Relaxed crystal structures

La3BiO6 (C2/m), relaxed in r2SCAN:
{"group": "C2/m", "cell": {"a": 13.481, "b": 7.909, "c": 6.141, "beta": 90.78}, "sites": [["Bi", "4i", 0.9122, 0, 0.268], ["La", "4i", 0.417, 0, 0.2443], ["La", "8j", 0.1633, 0.2515, 0.2371], ["O", "4i", 0.9215, 0, 0.6337], ["O", "4i", 0.41, 0, 0.6348], ["O", "8j", 0.1674, 0.2324, 0.6439], ["O", "4i", 0.7401, 0, -0.018], ["O", "4g", 0, 0.2902, 0]]}
